Relaxed structures from a DFT study of interstitial O at the coincidence interface of Pnma NiSi(010) with two sheets of graphene

They can include metastable forms and reference structures, such as a clean host or a free molecule. Learned potentials proposed many of the starting structures, and made any amorphous part.

A slab (C84Ni65Si65), relaxed in r2SCAN+rVV10 with the first 58 atoms held:
214
Lattice="5.0979 5.5565 0 -10.1958 11.1131 0 0 0 31.92" pbc="T T F"
C -0.594 2.065 9.863
C 0.781 2.507 9.867
C -1.647 3.036 9.866
C 1.106 3.917 9.866
C -1.322 4.446 9.875
C 2.48 4.359 9.868
C 0.053 4.889 9.871
C -3.749 4.976 9.891
C -2.375 5.417 9.891
C 2.805 5.77 9.868
C -4.802 5.947 9.9
C 4.179 6.213 9.862
C 0.378 6.3 9.873
C 1.752 6.742 9.866
C -2.049 6.828 9.9
C -0.675 7.27 9.892
C -4.477 7.357 9.908
C -3.103 7.799 9.903
C -6.905 7.886 9.902
C 2.077 8.152 9.867
C -5.531 8.328 9.909
C -0.35 8.68 9.893
C -7.959 8.858 9.888
C 1.024 9.122 9.882
C -2.778 9.209 9.908
C -5.206 9.739 9.904
C -1.403 9.651 9.904
C -3.831 10.181 9.909
C -7.634 10.268 9.876
C -6.26 10.71 9.884
C -1.078 11.061 9.904
C -8.687 11.239 9.863
C -3.506 11.59 9.909
C -2.132 12.033 9.91
C -5.935 12.12 9.878
C -8.362 12.648 9.864
C -4.56 12.562 9.895
C -6.988 13.09 9.866
C -4.235 13.972 9.882
C -6.663 14.5 9.867
C -5.289 14.943 9.87
C -4.963 16.354 9.863
Si -2.741 3.088 13.341
Si 2.358 3.109 13.333
Si -0.199 5.089 13.341
Si -2.754 8.647 13.346
Si -7.851 8.66 13.332
Si -5.306 10.656 13.338
Si -0.206 10.655 13.345
Si -5.287 16.213 13.329
Ni 0.627 1.664 13.402
Ni -1.927 6.532 13.411
Ni 3.173 6.527 13.409
Ni -4.482 7.213 13.417
Ni 0.625 7.204 13.419
Ni -7.029 12.102 13.413
Ni -1.935 12.096 13.412
Ni -4.481 12.772 13.406
C 0.402 1.142 6.502
C -0.652 2.115 6.502
C 2.101 2.994 6.502
C -0.326 3.523 6.503
C 1.048 3.967 6.503
C -2.754 4.052 6.51
C -1.38 4.496 6.508
C 3.8 4.846 6.502
C -3.808 5.025 6.515
C 1.373 5.375 6.504
C 2.747 5.819 6.503
C -1.055 5.904 6.51
C 0.319 6.348 6.508
C -3.482 6.434 6.517
C -2.108 6.878 6.515
C -5.91 6.963 6.519
C 3.072 7.228 6.503
C -4.536 7.407 6.519
C 0.645 7.757 6.51
C -6.963 7.936 6.516
C 2.019 8.2 6.507
C -1.783 8.286 6.517
C -0.409 8.73 6.515
C -4.21 8.815 6.519
C -6.638 9.344 6.514
C -2.837 9.259 6.52
C -5.264 9.788 6.517
C -0.084 10.138 6.517
C -7.692 10.317 6.509
C -2.511 10.667 6.519
C -1.137 11.111 6.519
C -4.939 11.196 6.514
C -3.565 11.64 6.517
C -7.366 11.726 6.507
C -5.992 12.169 6.509
C -8.42 12.699 6.503
C -3.239 13.049 6.514
C -5.667 13.578 6.507
C -4.293 14.022 6.51
C -6.721 14.551 6.503
C -3.968 15.43 6.507
C -5.021 16.403 6.503
Si -0.929 2.232 14.947
Si -3.486 5.944 14.945
Si -6.044 7.806 14.944
Si -0.935 7.796 14.945
Si -3.491 11.515 14.947
Si -6.035 13.361 14.949
Ni 0.73 3.763 14.956
Ni -1.822 4.418 14.961
Ni 3.283 4.428 14.96
Si 1.618 5.945 14.952
Ni -4.38 9.329 14.954
Ni 0.728 9.318 14.954
Ni -6.929 9.99 14.956
Ni -1.83 9.982 14.956
Si -8.587 11.522 14.953
Ni -4.372 14.89 14.956
Ni 0.646 1.666 16.65
Si -2.769 3.155 16.61
Si 2.327 3.179 16.619
Si -0.218 5.013 16.616
Ni -1.902 6.523 16.632
Ni 3.2 6.529 16.646
Ni -4.461 7.213 16.634
Ni 0.646 7.206 16.639
Si -7.878 8.737 16.613
Si -2.778 8.713 16.599
Si -5.331 10.593 16.605
Si -0.229 10.579 16.602
Ni -7.004 12.102 16.648
Ni -1.907 12.096 16.635
Ni -4.458 12.784 16.641
Si -5.314 16.142 16.62
Si -0.947 2.244 18.304
Ni 0.736 3.754 18.306
Ni -1.82 4.423 18.282
Ni 3.288 4.441 18.303
Si -3.511 5.921 18.27
Si 1.599 5.936 18.296
Si -6.062 7.825 18.278
Si -0.96 7.799 18.279
Ni -4.372 9.322 18.271
Ni 0.728 9.302 18.276
Ni -6.92 10.007 18.29
Ni -1.827 9.986 18.268
Si -8.6 11.518 18.311
Si -3.507 11.503 18.28
Si -6.053 13.379 18.298
Ni -4.364 14.89 18.302
Si -2.776 3.155 19.948
Ni -1.926 6.515 19.924
Ni -4.468 7.202 19.918
Ni 0.633 7.204 19.939
Si -2.788 8.698 19.915
Si -5.314 10.602 19.941
Si -0.238 10.573 19.93
Ni -1.912 12.101 19.918
Ni -4.453 12.79 19.937
Ni 0.648 1.665 19.985
Si 2.341 3.181 19.981
Si -0.235 5.019 19.955
Ni 3.196 6.535 19.967
Si -7.866 8.744 19.964
Ni -6.996 12.115 19.968
Si -5.316 16.148 19.983
Ni -1.859 9.971 21.55
Ni 0.728 3.75 21.606
Ni -1.85 4.424 21.609
Si -3.545 5.929 21.614
Si 1.604 5.966 21.628
Si -6.026 7.831 21.577
Si -0.994 7.775 21.601
Ni -4.361 9.326 21.597
Ni 0.708 9.282 21.584
Ni -6.892 10.026 21.615
Si -3.497 11.536 21.622
Ni -4.359 14.898 21.635
Si -0.975 2.246 21.668
Ni 3.274 4.456 21.66
Si -8.576 11.53 21.67
Si -6.012 13.364 21.659
Si -0.227 5.043 23.235
Ni -1.976 6.502 23.245
Ni 0.599 7.23 23.229
Si -2.782 8.665 23.239
Si -0.379 10.5 23.185
Ni -1.9 12.157 23.173
Ni 0.645 1.647 23.337
Si 2.316 3.157 23.31
Ni -4.481 7.149 23.328
Si -7.825 8.737 23.29
Si -5.261 10.593 23.283
Ni -6.954 12.119 23.334
Ni -4.405 12.799 23.284
Si -5.341 16.173 23.327
Si -2.846 3.258 23.379
Ni 3.155 6.617 23.37
Ni 0.755 3.783 24.804
Ni 3.237 4.52 24.806
Ni 0.422 9.201 24.794
Ni -4.294 14.888 24.817
Si -0.994 2.428 24.91
Ni -1.723 4.617 24.896
Si -3.635 5.708 24.936
Ni -4.19 9.375 24.877
Ni -6.847 9.979 24.857
Si -8.571 11.422 24.936
Si 1.468 5.923 24.994
Si -6.007 7.936 25.01
Si -6.116 13.601 24.982
Si -3.065 11.464 25.093
Si -0.736 6.991 25.202
Ni -0.801 11.3 25.296
Ni -5.208 11.664 25.324
Si -1.838 9.232 25.439
